Relaxed structures: Fm-3m Pt(100) on Pnnm CrB4(101)

4 cells of Pt(100) on 1 of CrB4(101), with [01-1] along [010]; the film is strained by −1.2% and −2.1% in the plane and +2.5% along its normal. The learned potential PET-MAD placed the film on the substrate, for up to three pairs of terminations. DFT then relaxed up to 6 Å on each side of the interface, with the rest of the substrate held and the rest of the film rigid, and the same atoms of each slab alone.

The interface (B40Cr10Pt24), relaxed in r2SCAN+rVV10:
74
Lattice="5.4516 0 0 0 5.4993 0 0 0 35.84" pbc="T T F"
B 4.511 2.125 6.673
B 3.671 4.875 6.675
B 0.681 2.382 6.84
B 2.052 5.134 6.841
Cr 0 0.33 7.153
Cr 2.732 3.079 7.15
B 3.453 0.982 7.355
B 4.728 3.733 7.354
B 1.755 1.247 7.52
B 0.976 3.998 7.521
B 4.465 0.709 8.922
B 3.715 3.457 8.921
B 0.707 1 9.091
B 2.022 3.751 9.093
Cr 2.728 1.657 9.506
Cr 5.451 4.406 9.507
B 4.739 2.298 9.887
B 3.438 5.049 9.886
B 0.983 2.567 10.036
B 1.743 5.315 10.036
B 3.708 2.036 11.357
B 4.47 4.786 11.357
B 2.009 2.287 11.508
B 0.717 5.036 11.508
Cr 2.726 0.194 11.905
Cr 0 2.944 11.905
B 4.734 0.851 12.303
B 3.443 3.601 12.303
B 0.982 1.102 12.454
B 1.744 3.852 12.454
B 3.707 0.573 13.796
B 4.47 3.323 13.796
B 2.008 0.824 13.941
B 0.718 3.574 13.941
Cr 0.002 1.478 14.319
Cr 2.723 4.228 14.319
B 3.441 2.142 14.738
B 4.736 4.891 14.738
B 1.736 2.406 14.895
B 0.99 5.156 14.895
B 4.468 1.882 16.255
B 3.709 4.631 16.255
B 0.713 2.134 16.393
B 2.013 4.884 16.393
Cr 5.45 0.068 16.713
Cr 2.727 2.818 16.713
B 3.439 0.711 17.133
B 4.738 3.46 17.133
B 1.755 1.016 17.295
B 0.971 3.765 17.295
Pt 4.059 0.317 19.132
Pt 4.12 3.067 19.132
Pt 1.326 0.276 19.195
Pt 1.401 3.026 19.195
Pt 2.732 1.613 21.22
Pt 5.447 1.622 21.244
Pt 2.732 4.372 21.244
Pt 5.447 4.362 21.22
Pt 1.359 0.219 23.245
Pt 4.087 0.216 23.242
Pt 1.368 2.969 23.245
Pt 4.093 2.966 23.242
Pt 0.001 1.58 25.246
Pt 2.727 1.58 25.246
Pt 0.001 4.33 25.246
Pt 2.727 4.33 25.246
Pt 1.363 0.205 27.255
Pt 4.089 0.205 27.255
Pt 1.363 2.955 27.255
Pt 4.089 2.955 27.255
Pt 0.001 1.582 29.215
Pt 2.727 1.582 29.215
Pt 0.001 4.332 29.215
Pt 2.727 4.332 29.215

The strained slab of Fm-3m Pt(100) alone (Pt24), relaxed in r2SCAN+rVV10:
24
Lattice="5.4516 0 0 0 5.4993 0 0 0 23.04" pbc="T T F"
Pt 1.368 0.233 6.547
Pt 4.094 0.233 6.547
Pt 1.368 2.982 6.547
Pt 4.094 2.982 6.547
Pt 0.005 1.607 8.509
Pt 2.731 1.607 8.509
Pt 0.005 4.357 8.509
Pt 2.731 4.357 8.509
Pt 1.369 0.231 10.506
Pt 4.094 0.231 10.506
Pt 1.368 2.981 10.506
Pt 4.094 2.981 10.506
Pt 0.006 1.605 12.52
Pt 2.732 1.605 12.52
Pt 0.006 4.354 12.52
Pt 2.732 4.354 12.52
Pt 1.368 0.23 14.53
Pt 4.094 0.23 14.53
Pt 1.368 2.979 14.53
Pt 4.094 2.979 14.53
Pt 0.006 1.607 16.489
Pt 2.732 1.607 16.489
Pt 0.006 4.356 16.489
Pt 2.732 4.356 16.489
